Relaxed crystal structures

LaOS (Cmce), relaxed in HSE06:
{"group": "Cmce", "cell": {"a": 13.267, "b": 5.927, "c": 5.925}, "sites": [["La", "8d", 0.1615, 0, 0], ["O", "8e", 0.25, 0.2446, 0.25], ["S", "8f", 0, 0.1244, 0.6252]]}

BeSO4 (I-4), relaxed in HSE06:
{"group": "I-4", "cell": {"a": 4.569, "c": 6.915}, "sites": [["Be", "2a", 0, 0, 0], ["S", "2c", 0, 0.5, 0.25], ["O", "8g", 0.125, 0.2666, 0.1302]]}
